Relaxed structures from a DFT study of an O vacancy near the interface of amorphous HfO2 on amorphous InGaZnO4

They can include metastable forms and reference structures, such as a clean host or a free molecule. Learned potentials proposed many of the starting structures, and made any amorphous part.

A periodic cell (Ga20Hf40In20O159Zn20, charge +2), relaxed in r2SCAN:
259
Lattice="11 0 0 0 11 0 0 0 26.3517" pbc="T T T"
O 7.871 1.048 0.054
O 6.053 8.428 0.094
In 1.717 9.341 0.245
O 4.392 5.72 0.433
O 5.171 0.118 0.464
Ga 0.882 4.365 0.731
O 3.436 8.29 0.664
In 9.515 2.19 0.877
O 10.385 5.62 0.902
Zn 5.2 2.049 0.981
O 0.215 7.985 1.136
O 7.642 9.792 1.53
Zn 6.991 7.54 1.576
O 7.198 5.467 1.661
In 4.837 9.596 1.812
In 1.876 1.089 1.9
In 9.703 9.565 1.87
O 0.735 10.332 1.863
Zn 7.248 0.612 2.045
O 0.776 2.902 2.028
O 1.855 5.413 1.994
O 3.649 2.213 2.211
In 3.638 6.637 2.18
O 6.601 2.453 2.334
Ga 9.003 5.544 2.251
O 8.783 7.48 2.332
Ga 0.665 6.81 2.506
O 9.224 0.928 2.673
O 9.227 3.702 2.669
Zn 6.146 4.249 2.772
O 5.362 7.772 2.76
O 3.2 10.51 2.798
Zn 2.919 3.822 2.929
O 1.998 7.87 3.17
O 5.844 10.888 3.402
O 4.525 4.92 3.477
Ga 1.646 9.675 3.575
Zn 4.231 0.984 3.706
O 10.471 5.975 3.675
Zn 8.104 2.464 3.789
In 0.086 3.874 3.833
O 10.318 9.313 3.948
O 1.196 0.669 4.107
O 7.678 5.98 4.522
In 9.113 7.628 4.536
In 10.174 0.396 4.607
O 1.982 4.102 4.638
In 5.817 7.144 4.697
Ga 6.815 10.386 4.853
O 3.73 6.854 4.984
O 7.252 8.651 5.018
O 6.811 3.223 5.075
O 8.16 0.67 5.249
O 10.226 2.711 5.301
O 3.721 1.794 5.389
O 2.212 9.563 5.405
In 3.694 4.827 5.559
Ga 7.298 4.782 5.866
Zn 5.423 2.177 6.047
In 2.015 0.656 6.093
Ga 3.023 8.085 6.089
O 5.937 0.114 6.337
O 5.683 5.593 6.348
O 10.953 10.688 6.501
O 9.748 7.59 6.561
O 4.728 8.493 6.844
Zn 0.303 8.787 6.8
Ga 7.703 1.006 7.078
Ga 10.606 3.043 7.057
O 1.734 7.481 7.249
O 8.368 4.899 7.385
Ga 4.828 10.195 7.498
O 0.969 1.839 7.64
O 3.241 4.636 7.606
O 6.421 2.281 7.729
Zn 5.569 6.955 7.727
O 9.139 2.145 7.816
Zn 1.606 5.689 7.83
O 3.124 10.848 7.796
Ga 9.049 6.571 7.887
O 8.427 10.573 8.012
O 0.097 4.499 8.07
In 10.363 0.36 8.428
O 7.395 7.224 8.631
In 7.772 3.518 8.93
O 0.574 9.55 8.942
O 5.731 10.482 9.058
Zn 1.952 2.449 9.152
In 7.542 9.239 9.233
Ga 4.095 4.666 9.312
O 4.593 6.56 9.323
O 10.332 6.613 9.273
Ga 2.308 10.149 9.315
Zn 5.466 1.485 9.385
O 3.86 2.774 9.615
Ga 10.683 4.822 9.964
O 3.552 9.016 10.043
O 6.11 4.568 10.101
Ga 10.898 8.203 10.084
O 2.487 5.499 10.21
O 7.136 2.036 10.292
O 2.03 0.649 10.384
O 9.97 0.811 10.418
O 9.053 4.091 10.51
O 0.866 3.299 10.553
Ga 3.16 7.236 10.6
O 9.216 8.819 10.559
In 6.325 6.606 10.677
O 6.402 8.72 10.896
Ga 4.939 9.888 11.025
O 1.395 7.949 11.145
O 5.129 0.71 11.281
In 8.181 0.658 11.389
Zn 0.496 0.433 11.56
In 3.451 1.782 11.605
Zn 6.693 3.287 11.731
Ga 1.728 4.513 11.733
O 0.028 5.331 11.826
O 4.503 6.725 11.971
O 3.429 3.822 12.182
In 9.902 3.263 12.332
In 8.847 8.572 12.605
O 10.994 9.802 12.571
O 7.28 7.119 12.754
O 4.407 9.46 12.752
O 7.942 2.142 12.901
Ga 4.423 5.148 12.907
Ga 1.037 8.273 13.002
O 7.876 10.407 12.996
O 10.823 1.546 13.092
O 6.136 4.438 13.152
O 2.631 0.952 13.303
Zn 5.579 8.076 13.312
O 2.013 6.609 13.432
O 1.141 3.858 13.549
O 10.372 7.447 13.497
Zn 7.791 5.586 13.748
O 9.41 4.524 13.954
Zn 10.358 10.795 14.036
Hf 0.216 5.667 14.133
Zn 3.398 10.277 14.122
Hf 1.441 2.085 14.467
Hf 7.392 0.955 14.635
O 1.914 8.839 14.635
O 4.218 5.411 14.732
O 5.627 2.217 15.08
O 4.87 8.063 15.149
Hf 3.023 7.096 15.231
O 8.965 10.88 15.35
Hf 5.654 4.184 15.44
O 0.685 0.294 15.493
O 7.339 5.186 15.623
O 8.388 2.331 15.743
O 6.081 10.802 15.713
O 2.874 2.567 15.836
O 1.644 5.649 15.801
O 0.061 2.757 15.888
O 10.185 5.965 15.903
O 3.38 10.639 16.026
Hf 9.2 4.216 16.217
Hf 4.524 1.2 16.546
Hf 9.986 1.139 16.593
Hf 5.836 8.99 16.716
Hf 1.348 9.71 16.703
O 7.582 8.164 16.77
O 2.467 7.864 17.067
O 10.845 8.239 17.094
O 5.398 4.254 17.361
Hf 0.601 6.38 17.439
Hf 1.773 3.322 17.487
O 10.888 4.3 17.634
O 5.131 7.361 17.85
O 10.493 10.581 17.802
O 8.297 4.591 17.941
O 5.855 1.44 18.028
Hf 9.059 8.765 18.091
Hf 6.726 6.045 18.2
O 9.339 1.982 18.297
O 3.469 2.245 18.254
O 2.264 10.263 18.324
O 2.113 5.125 18.528
O 5.122 9.887 18.48
O 1.022 1.948 18.637
O 7.995 10.415 18.554
Hf 3.568 8.483 19.007
O 8.112 7.195 19.123
Hf 5.209 3.166 19.177
Hf 9.839 3.785 19.322
O 10.588 6.093 19.293
Hf 9.673 0.417 19.648
O 1.67 7.752 19.631
Hf 6.323 0.22 19.744
Hf 2.558 0.82 19.692
O 5.848 5.249 19.728
O 9.984 8.888 19.951
O 6.848 2.478 20.16
O 4.562 1.258 20.358
Hf 1.397 5.76 20.37
O 8.621 4.79 20.521
O 0.52 0.141 20.595
O 4.273 7.558 20.625
O 3.015 9.9 20.582
O 0.441 4.024 20.709
O 9.697 2.203 20.762
O 4.148 3.813 20.792
O 8.118 0.16 20.92
Hf 9.262 6.71 20.883
Hf 0.792 9.097 21.018
O 2.266 1.979 21.377
O 5.984 9.91 21.42
Hf 4.667 5.702 21.616
Hf 7.533 3.533 21.733
O 0.172 7.015 21.72
O 7.893 7.822 21.826
Hf 0.384 2.234 21.885
O 2.547 5.926 21.986
Hf 4.121 2.324 22.328
O 6.517 5.191 22.291
Hf 4.184 9.22 22.252
Hf 7.907 9.768 22.39
O 2.083 8.68 22.577
O 10.073 9.54 22.555
O 4.029 0.215 22.828
O 8.978 5.655 22.846
O 6.154 2.413 22.862
O 5.083 7.383 23.074
O 4.15 4.284 23.216
O 8.697 2.909 23.263
O 0.608 0.815 23.449
O 0.404 3.402 23.518
Hf 7.266 6.718 23.544
Hf 1.535 6.963 23.458
O 8.516 0.106 24.008
O 7.266 8.749 24.104
O 3.254 2.111 24.288
Hf 9.695 4.427 24.345
Hf 10.401 10.415 24.366
O 3.957 9.264 24.495
O 6.118 0.297 24.558
Hf 7.292 1.996 24.581
O 0.103 6.022 24.603
O 2.959 6.342 24.699
Hf 4.119 0.237 24.865
O 5.902 5.852 24.874
O 0.621 8.628 24.885
Hf 1.2 2.068 25.008
Hf 4.006 4.356 25.187
O 8.501 6.329 25.256
Hf 4.588 7.427 25.306
O 8.258 3.588 25.633
O 5.574 3.065 25.707
Hf 7.285 10.024 25.775
O 10.78 0.817 25.915
O 10.759 3.36 25.936
Hf 10.164 7.273 25.875
O 9.306 9.244 25.9
O 2.269 3.689 26.023
O 2.372 0.399 26.112
Zn 6.905 4.868 26.207

A periodic cell (Ga20Hf40In20O159Zn20, charge +2), relaxed in r2SCAN:
259
Lattice="11 0 0 0 11 0 0 0 26.3517" pbc="T T T"
O 7.863 1.054 0.054
O 6.051 8.434 0.095
In 1.718 9.343 0.25
O 5.185 0.117 0.45
O 4.398 5.73 0.439
Ga 0.871 4.398 0.711
O 3.435 8.294 0.677
In 9.5 2.204 0.867
O 10.36 5.62 0.88
Zn 5.196 2.047 0.969
O 0.207 7.987 1.145
O 7.631 9.8 1.537
Zn 6.979 7.535 1.571
O 7.196 5.468 1.652
In 4.85 9.603 1.81
In 1.863 1.109 1.861
In 9.693 9.568 1.87
O 0.723 10.344 1.857
Zn 7.244 0.617 2.046
O 0.791 2.938 2.02
O 1.845 5.464 1.956
O 3.641 2.228 2.18
Ga 9.001 5.544 2.231
In 3.645 6.648 2.196
O 6.595 2.452 2.324
O 8.768 7.477 2.321
Ga 0.665 6.834 2.528
O 9.217 0.947 2.674
O 9.212 3.703 2.667
Zn 6.134 4.248 2.729
O 3.202 10.557 2.728
O 5.372 7.781 2.767
Zn 2.858 3.835 2.85
O 1.987 7.902 3.193
O 4.501 4.882 3.412
O 5.827 10.905 3.4
Ga 1.68 9.724 3.538
Zn 4.221 1.022 3.69
O 10.457 5.978 3.664
Zn 8.079 2.463 3.786
In 0.052 3.864 3.828
O 10.273 9.313 3.948
O 1.184 0.69 4.089
In 9.081 7.617 4.513
In 10.164 0.393 4.595
O 1.945 4.143 4.578
O 7.649 5.965 4.556
In 5.821 7.145 4.719
Ga 6.798 10.387 4.845
O 3.744 6.83 4.895
O 7.239 8.655 5.012
O 6.803 3.188 5.09
O 8.15 0.653 5.253
O 10.229 2.709 5.323
O 2.388 9.656 5.299
O 3.719 1.852 5.381
In 3.707 4.779 5.456
Ga 7.27 4.745 5.89
Ga 3.012 8.091 5.951
In 2.034 0.649 6.07
Zn 5.422 2.152 6.094
O 5.904 0.085 6.333
O 5.631 5.528 6.343
O 9.689 7.527 6.54
O 10.97 10.658 6.467
O 4.683 8.407 6.847
Zn 0.182 8.765 6.778
O 1.64 7.497 7.011
Ga 7.696 0.973 7.082
Ga 10.602 2.993 7.086
O 3.019 4.71 7.42
O 8.345 4.87 7.41
Zn 1.368 5.724 7.457
Ga 4.802 10.128 7.473
O 0.96 1.782 7.643
O 9.148 2.076 7.813
O 6.448 2.253 7.761
Zn 5.463 6.858 7.762
O 3.087 10.755 7.767
Ga 8.892 6.596 7.872
O 8.413 10.516 7.988
O 0.147 4.431 8.122
In 10.355 0.285 8.41
O 7.285 7.284 8.579
O 0.51 9.406 8.86
In 7.862 3.457 9
O 5.679 10.449 9.042
Ga 3.682 4.627 9.134
Zn 1.951 2.2 9.184
Ga 2.271 9.948 9.239
O 10.202 6.624 9.251
In 7.484 9.261 9.267
Zn 5.444 1.482 9.4
O 4.618 6.235 9.372
O 3.858 2.811 9.473
Ga 10.672 4.933 9.914
O 3.553 8.817 9.938
Ga 10.816 8.189 10.109
O 2.3 5.46 10.198
O 2.031 0.389 10.333
O 9.982 0.637 10.408
O 7.077 2.029 10.364
O 9.467 3.637 10.361
O 6.87 4.722 10.428
O 9.138 8.765 10.601
In 6.334 6.636 10.726
Ga 3.094 7.135 10.665
O 6.323 8.724 10.917
O 1.382 2.795 10.956
Ga 4.82 9.868 10.975
O 4.933 0.697 11.191
O 1.335 7.935 11.152
In 8.218 0.699 11.411
Zn 0.527 0.459 11.57
In 3.294 1.817 11.577
O 0.068 5.168 11.734
Zn 6.796 3.369 11.84
Ga 1.786 4.403 11.799
O 4.479 6.729 11.977
O 3.547 3.87 12.201
In 9.943 3.269 12.398
O 10.947 9.793 12.607
In 8.845 8.625 12.673
O 4.289 9.438 12.708
O 7.985 2.177 12.936
O 7.264 7.227 12.884
Ga 4.475 5.189 12.972
Ga 1.014 8.275 13.019
O 7.836 10.457 13.017
O 10.819 1.531 13.132
O 2.611 0.954 13.339
O 6.178 4.497 13.289
Zn 5.572 8.176 13.312
O 2.003 6.624 13.452
O 10.366 7.39 13.46
O 1.161 3.887 13.619
Zn 7.806 5.688 13.847
O 9.419 4.573 13.98
Zn 3.37 10.29 14.125
Zn 10.366 10.811 14.073
Hf 0.236 5.679 14.21
Hf 1.444 2.082 14.503
Hf 7.389 0.975 14.659
O 1.879 8.849 14.661
O 4.22 5.444 14.795
O 5.63 2.24 15.107
O 4.852 8.122 15.152
Hf 3.029 7.13 15.251
O 8.958 10.896 15.374
O 0.682 0.313 15.531
Hf 5.671 4.208 15.47
O 7.349 5.235 15.72
O 6.076 10.822 15.724
O 8.384 2.357 15.77
O 1.651 5.682 15.839
O 2.87 2.578 15.866
O 0.05 2.774 15.914
O 10.192 5.989 15.952
O 3.373 10.655 16.034
Hf 9.208 4.23 16.259
Hf 4.521 1.213 16.558
Hf 9.978 1.156 16.618
Hf 5.843 9.006 16.726
Hf 1.349 9.728 16.724
O 7.602 8.212 16.754
O 2.484 7.886 17.091
O 10.857 8.256 17.118
O 5.401 4.261 17.396
Hf 1.779 3.335 17.517
Hf 0.621 6.407 17.488
O 10.902 4.316 17.662
O 5.153 7.366 17.849
O 10.492 10.594 17.824
O 5.851 1.444 18.042
O 8.314 4.577 17.989
Hf 9.059 8.78 18.098
Hf 6.731 6.035 18.204
O 9.341 1.992 18.322
O 3.469 2.252 18.276
O 2.27 10.279 18.341
O 5.125 9.892 18.493
O 2.128 5.137 18.558
O 7.996 10.428 18.574
O 1.022 1.964 18.666
Hf 3.575 8.493 19.016
O 8.122 7.198 19.114
Hf 5.209 3.172 19.194
Hf 9.851 3.794 19.348
O 10.596 6.097 19.32
O 1.667 7.755 19.632
Hf 9.673 0.426 19.667
Hf 2.561 0.829 19.709
O 5.863 5.251 19.748
Hf 6.325 0.23 19.757
O 9.983 8.89 19.968
O 6.851 2.48 20.168
O 4.563 1.266 20.375
Hf 1.406 5.765 20.399
O 0.521 0.146 20.612
O 8.636 4.802 20.551
O 4.274 7.56 20.629
O 3.018 9.901 20.592
O 0.454 4.03 20.733
O 9.699 2.211 20.783
O 4.143 3.825 20.803
O 8.116 0.174 20.937
Hf 9.266 6.73 20.894
Hf 0.795 9.102 21.026
O 2.269 1.985 21.393
O 5.982 9.918 21.429
Hf 4.673 5.71 21.627
Hf 7.53 3.542 21.735
O 0.178 7.027 21.735
O 7.883 7.834 21.826
Hf 0.387 2.24 21.897
O 2.555 5.942 22.009
Hf 4.121 2.335 22.339
O 6.522 5.199 22.304
Hf 4.184 9.226 22.259
Hf 7.904 9.778 22.4
O 2.082 8.693 22.588
O 10.069 9.546 22.57
O 4.024 0.221 22.833
O 6.153 2.42 22.865
O 8.987 5.688 22.862
O 5.083 7.394 23.081
O 4.154 4.294 23.225
O 8.693 2.929 23.269
O 0.607 0.823 23.459
O 0.403 3.412 23.525
Hf 7.266 6.732 23.549
Hf 1.534 6.98 23.474
O 8.518 0.121 24.014
O 7.269 8.76 24.111
O 3.256 2.12 24.296
Hf 9.695 4.44 24.351
Hf 10.399 10.426 24.376
O 6.118 0.303 24.545
O 3.952 9.268 24.503
Hf 7.289 2.004 24.58
O 0.104 6.032 24.616
O 2.956 6.35 24.712
Hf 4.118 0.242 24.864
O 5.898 5.861 24.875
O 0.618 8.637 24.894
Hf 1.199 2.08 25.011
Hf 4.008 4.367 25.194
O 8.491 6.34 25.266
Hf 4.586 7.433 25.315
O 8.263 3.59 25.644
O 5.579 3.073 25.704
Hf 7.277 10.037 25.779
O 10.779 0.833 25.927
O 10.758 3.369 25.934
Hf 10.155 7.284 25.88
O 9.302 9.259 25.911
O 2.267 3.703 26.025
O 2.365 0.402 26.102
Zn 6.907 4.875 26.196

A periodic cell (Ga20Hf40In20O159Zn20, charge +2), relaxed in r2SCAN:
259
Lattice="11 0 0 0 11 0 0 0 26.3517" pbc="T T T"
O 7.861 1.05 0.061
O 6.046 8.421 0.114
In 1.718 9.328 0.235
O 4.385 5.73 0.449
O 5.165 0.104 0.474
Ga 0.877 4.367 0.711
O 3.433 8.286 0.687
In 9.508 2.194 0.873
O 10.378 5.621 0.887
Zn 5.208 2.041 0.985
O 0.207 7.986 1.125
O 7.627 9.797 1.543
Zn 6.971 7.539 1.608
O 7.191 5.469 1.667
In 4.821 9.595 1.837
In 1.877 1.068 1.898
In 9.692 9.586 1.852
O 0.732 10.325 1.852
O 0.777 2.89 2.003
O 1.844 5.407 1.979
Zn 7.247 0.62 2.054
O 3.648 2.179 2.201
Ga 8.999 5.542 2.227
In 3.638 6.632 2.217
O 6.6 2.456 2.346
O 8.783 7.486 2.313
Ga 0.651 6.798 2.483
O 9.215 3.696 2.65
O 9.224 0.923 2.666
Zn 6.151 4.258 2.793
O 5.359 7.783 2.809
Zn 2.894 3.8 2.871
O 3.184 10.48 2.856
O 1.973 7.856 3.166
O 4.491 4.878 3.436
O 5.838 10.9 3.411
O 10.45 5.961 3.649
Ga 1.581 9.653 3.57
Zn 4.22 0.983 3.718
Zn 8.084 2.5 3.808
In 0.084 3.872 3.795
O 10.317 9.342 3.932
O 1.195 0.67 4.1
O 7.631 6.035 4.546
In 9.103 7.644 4.495
In 10.163 0.433 4.592
O 1.976 4.048 4.602
In 5.796 7.232 4.788
O 3.696 6.813 4.937
Ga 6.826 10.426 4.855
O 7.288 8.702 5.039
O 6.767 3.28 5.071
O 8.156 0.716 5.263
O 10.217 2.716 5.261
O 3.733 1.776 5.41
O 2.026 9.471 5.439
In 3.704 4.77 5.49
Ga 7.25 4.839 5.89
Ga 2.965 8.024 6.05
In 1.989 0.683 6.077
Zn 5.432 2.187 6.085
O 5.948 0.124 6.353
O 5.625 5.615 6.376
O 9.925 7.543 6.441
O 10.922 10.787 6.508
O 4.703 8.472 6.744
Zn 0.373 8.848 6.724
Ga 10.635 3.095 7.001
Ga 7.729 1.024 7.099
O 8.383 4.92 7.348
O 1.81 7.432 7.341
Ga 4.802 10.174 7.438
O 3.348 4.399 7.539
O 0.993 1.947 7.641
Ga 9.753 6.158 7.566
O 6.476 2.307 7.748
O 3.075 10.761 7.705
O 9.193 2.176 7.791
O 0.055 4.755 7.769
Zn 5.365 6.941 7.801
Zn 1.895 5.622 7.966
O 8.387 10.639 8.149
In 10.364 0.411 8.452
O 7.024 7.23 8.764
O 0.526 9.549 8.843
In 7.902 3.538 8.953
O 5.639 10.421 9.043
Ga 4.431 4.383 9.108
Zn 2.065 2.278 9.151
In 7.449 9.175 9.222
Ga 2.317 9.976 9.222
O 4.276 6.267 9.328
O 10.203 6.77 9.3
Zn 5.583 1.389 9.406
O 3.984 2.625 9.515
O 3.555 8.832 9.944
O 6.192 4.537 9.965
Ga 10.831 5.248 10.137
O 1.809 5.484 10.064
Ga 10.8 8.375 10.085
O 2.15 0.415 10.328
O 7.243 2.018 10.311
O 9.402 4.056 10.35
O 10.054 0.9 10.451
Ga 2.959 7.103 10.54
In 6.198 6.636 10.633
O 9.139 8.994 10.616
O 1.373 2.746 10.937
O 6.344 8.786 11.016
Ga 4.826 9.876 11.01
O 1.292 7.964 11.117
O 5.122 0.704 11.306
In 8.265 0.544 11.371
Zn 0.626 0.57 11.569
In 3.393 1.782 11.55
Zn 6.608 3.113 11.776
Ga 1.777 4.311 11.807
O 3.595 3.937 11.932
O 4.405 6.721 11.894
O 0.068 5.117 11.982
In 9.836 3.207 12.303
In 8.764 8.53 12.644
O 0.056 9.876 12.558
O 7.221 7.063 12.735
O 4.219 9.423 12.708
O 7.971 2.083 12.885
Ga 4.47 5.179 12.89
Ga 1.017 8.322 13.003
O 7.885 10.393 13.041
O 6.157 4.396 13.1
O 10.847 1.602 13.161
Zn 5.521 8.128 13.232
O 2.668 0.99 13.32
O 1.992 6.681 13.436
O 10.358 7.421 13.416
O 1.39 3.91 13.675
Zn 7.798 5.535 13.715
O 9.44 4.494 13.958
Zn 10.384 10.814 14.03
Hf 0.262 5.656 14.149
Zn 3.362 10.3 14.134
Hf 1.48 2.091 14.5
Hf 7.422 0.939 14.653
O 4.235 5.434 14.698
O 1.872 8.859 14.682
O 5.654 2.222 15.091
O 4.878 8.09 15.109
Hf 3.026 7.136 15.226
O 9.003 10.879 15.364
O 0.706 0.301 15.525
Hf 5.642 4.185 15.45
O 7.342 5.157 15.59
O 8.424 2.327 15.744
O 6.104 10.807 15.725
O 1.672 5.684 15.816
O 2.916 2.565 15.88
O 0.098 2.775 15.915
O 10.204 5.97 15.894
O 3.408 10.635 16.039
Hf 9.21 4.221 16.211
Hf 4.539 1.202 16.558
Hf 10.015 1.151 16.605
Hf 5.832 8.989 16.704
Hf 1.343 9.712 16.721
O 7.588 8.187 16.766
O 2.485 7.882 17.081
O 10.845 8.242 17.111
O 5.399 4.259 17.368
Hf 0.61 6.388 17.449
Hf 1.781 3.324 17.51
O 10.894 4.318 17.643
O 5.134 7.359 17.834
O 10.492 10.587 17.825
O 8.296 4.612 17.929
O 5.859 1.444 18.045
Hf 9.056 8.778 18.099
Hf 6.72 6.05 18.219
O 9.345 1.999 18.302
O 3.472 2.248 18.287
O 2.274 10.273 18.335
O 2.116 5.135 18.543
O 5.131 9.883 18.483
O 1.022 1.948 18.649
O 7.999 10.428 18.573
Hf 3.568 8.493 19.01
O 8.1 7.21 19.129
Hf 5.209 3.168 19.193
Hf 9.835 3.806 19.325
O 10.584 6.099 19.302
O 1.664 7.76 19.636
Hf 9.664 0.439 19.656
Hf 2.56 0.823 19.705
O 5.837 5.253 19.739
Hf 6.321 0.218 19.755
O 9.977 8.869 19.966
O 6.85 2.487 20.171
O 4.567 1.257 20.376
Hf 1.393 5.77 20.38
O 8.605 4.808 20.514
O 0.508 0.145 20.605
O 4.269 7.557 20.626
O 3.016 9.902 20.591
O 0.439 4.03 20.711
O 9.685 2.223 20.77
O 4.147 3.812 20.806
O 8.113 0.168 20.936
Hf 9.258 6.727 20.886
Hf 0.784 9.101 21.025
O 2.264 1.981 21.39
O 5.98 9.907 21.428
Hf 4.661 5.703 21.626
Hf 7.541 3.541 21.741
O 0.168 7.019 21.73
O 7.885 7.824 21.838
Hf 0.38 2.243 21.887
O 2.543 5.928 21.997
Hf 4.122 2.323 22.34
O 6.51 5.191 22.3
Hf 4.179 9.216 22.259
Hf 7.897 9.772 22.401
O 2.078 8.683 22.582
O 10.061 9.542 22.564
O 4.027 0.209 22.837
O 8.968 5.649 22.844
O 6.157 2.418 22.87
O 5.077 7.382 23.081
O 4.145 4.284 23.228
O 8.701 2.906 23.271
O 0.598 0.819 23.452
O 0.406 3.408 23.519
Hf 7.253 6.719 23.549
Hf 1.532 6.966 23.464
O 8.505 0.113 24.014
O 7.252 8.752 24.116
O 3.249 2.103 24.294
Hf 9.688 4.432 24.346
Hf 10.39 10.423 24.37
O 3.944 9.258 24.51
O 6.108 0.301 24.569
Hf 7.292 1.995 24.584
O 0.095 6.027 24.602
O 2.951 6.346 24.711
Hf 4.11 0.232 24.872
O 5.891 5.851 24.885
O 0.608 8.633 24.881
Hf 1.195 2.068 25.007
Hf 4.006 4.363 25.197
O 8.492 6.329 25.254
Hf 4.582 7.426 25.328
O 8.252 3.59 25.638
O 5.571 3.069 25.72
Hf 7.264 10.024 25.789
O 10.774 0.821 25.919
O 10.752 3.361 25.927
Hf 10.151 7.282 25.868
O 9.293 9.254 25.907
O 2.268 3.689 26.02
O 2.365 0.39 26.117
Zn 6.892 4.861 26.216
